Relaxed surfaces of BaPdAs (P213)

Miller indices refer to the conventional cell with roughly a = 6.8 Å. A slab's termination, or an adsorbate's site, needn't be the most stable one. Unless it was free, the lattice is the bulk crystal's, which may come from another functional.

A (110) slab with H added as an adsorbate (8 As, 8 Ba, 1 H and 8 Pd atoms), relaxed in r2SCAN with the first 12 atoms held:
25
Lattice="6.7877 0 0 0 9.5993 0 0 0 25.1446" pbc="T T F"
Ba 4.209 7.024 6.867
Ba 2.492 1.486 7.689
As 4.511 4.017 7.806
Pd 0.652 8.235 8.079
As 5.549 0.094 8.291
Pd 6.12 2.408 8.686
Pd 2.717 4.731 9.309
As 2.333 7.146 9.42
Pd 4.104 8.755 10.027
Ba 6.114 5.841 10.067
As 1.109 3.112 10.206
Ba 0.815 9.551 11.266
Ba 4.201 2.429 11.386
As 4.539 8.856 12.441
Pd 0.662 3.274 12.592
Ba 2.715 6.122 12.585
As 5.661 4.799 13.233
Pd 6.096 7.195 13.351
Pd 2.728 0.015 13.906
As 2.235 2.379 14.216
As 1.119 7.99 14.789
Pd 4.221 3.625 14.878
Ba 5.914 0.936 15.01
Ba 0.746 4.935 15.824
H 5.259 3.599 16.245

A (110) slab with H added as an adsorbate (8 As, 8 Ba, 1 H and 8 Pd atoms), relaxed in r2SCAN with the first 12 atoms held:
25
Lattice="6.7877 0 0 0 9.5993 0 0 0 25.1446" pbc="T T F"
Ba 4.209 7.024 6.867
Ba 2.492 1.486 7.689
As 4.511 4.017 7.806
Pd 0.652 8.235 8.079
As 5.549 0.094 8.291
Pd 6.12 2.408 8.686
Pd 2.717 4.731 9.309
As 2.333 7.146 9.42
Pd 4.104 8.755 10.027
Ba 6.114 5.841 10.067
As 1.109 3.112 10.206
Ba 0.815 9.551 11.266
Ba 4.205 2.466 11.38
As 4.508 8.891 12.435
Pd 0.704 3.276 12.601
Ba 2.715 6.17 12.588
As 5.698 4.791 13.289
Pd 6.077 7.221 13.328
Pd 2.726 0.049 13.936
As 2.29 2.4 14.203
As 1.088 8.042 14.782
Ba 5.867 1.013 14.904
Pd 4.038 3.982 14.883
Ba 0.898 5.034 15.851
H 3.544 4.192 16.453

A (110) slab with CO added as an adsorbate (8 As, 8 Ba, 1 C, 1 O and 8 Pd atoms), relaxed in r2SCAN with the first 12 atoms held:
26
Lattice="6.7877 0 0 0 9.5993 0 0 0 25.1446" pbc="T T F"
Ba 4.209 7.024 6.867
Ba 2.492 1.486 7.689
As 4.511 4.017 7.806
Pd 0.652 8.235 8.079
As 5.549 0.094 8.291
Pd 6.12 2.408 8.686
Pd 2.717 4.731 9.309
As 2.333 7.146 9.42
Pd 4.104 8.755 10.027
Ba 6.114 5.841 10.067
As 1.109 3.112 10.206
Ba 0.815 9.551 11.266
Ba 4.186 2.426 11.427
As 4.546 8.846 12.442
Ba 2.697 6.143 12.542
Pd 0.676 3.254 12.608
As 5.64 4.793 13.199
Pd 6.113 7.197 13.353
Pd 2.756 9.565 13.925
As 2.224 2.307 14.221
As 1.16 7.935 14.807
Pd 4.127 3.769 14.908
Ba 5.977 0.845 15.054
Ba 0.774 4.887 15.816
C 4.874 3.611 16.628
O 5.723 2.963 17.18

A (110) slab with CO added as an adsorbate (8 As, 8 Ba, 1 C, 1 O and 8 Pd atoms), relaxed in r2SCAN with the first 12 atoms held:
26
Lattice="6.7877 0 0 0 9.5993 0 0 0 25.1446" pbc="T T F"
Ba 4.209 7.024 6.867
Ba 2.492 1.486 7.689
As 4.511 4.017 7.806
Pd 0.652 8.235 8.079
As 5.549 0.094 8.291
Pd 6.12 2.408 8.686
Pd 2.717 4.731 9.309
As 2.333 7.146 9.42
Pd 4.104 8.755 10.027
Ba 6.114 5.841 10.067
As 1.109 3.112 10.206
Ba 0.815 9.551 11.266
Ba 4.177 2.453 11.416
As 4.522 8.875 12.437
Pd 0.701 3.27 12.61
Ba 2.707 6.14 12.585
As 5.665 4.799 13.193
Pd 6.09 7.216 13.319
Pd 2.748 0.024 13.937
As 2.236 2.374 14.266
As 1.122 7.994 14.775
Ba 5.96 0.901 14.946
Pd 4.119 3.865 14.96
Ba 0.693 5.029 15.874
C 3.851 4.407 16.739
O 3.161 4.87 17.575

A (110) slab (8 As, 8 Ba and 8 Pd atoms), relaxed in r2SCAN with the first 12 atoms held:
24
Lattice="6.7877 0 0 0 9.5993 0 0 0 25.1446" pbc="T T F"
Ba 4.209 7.024 6.867
Ba 2.492 1.486 7.689
As 4.511 4.017 7.806
Pd 0.652 8.235 8.079
As 5.549 0.094 8.291
Pd 6.12 2.408 8.686
Pd 2.717 4.731 9.309
As 2.333 7.146 9.42
Pd 4.104 8.755 10.027
Ba 6.114 5.841 10.067
As 1.109 3.112 10.206
Ba 0.815 9.551 11.266
Ba 4.202 2.449 11.378
As 4.496 8.89 12.441
Pd 0.704 3.252 12.616
Ba 2.712 6.16 12.577
As 5.719 4.857 13.226
Pd 6.103 7.27 13.33
Pd 2.719 0.001 13.962
As 2.146 2.314 14.357
Pd 4.048 3.762 14.57
As 1.114 7.979 14.835
Ba 5.886 0.916 14.953
Ba 0.804 4.974 15.783
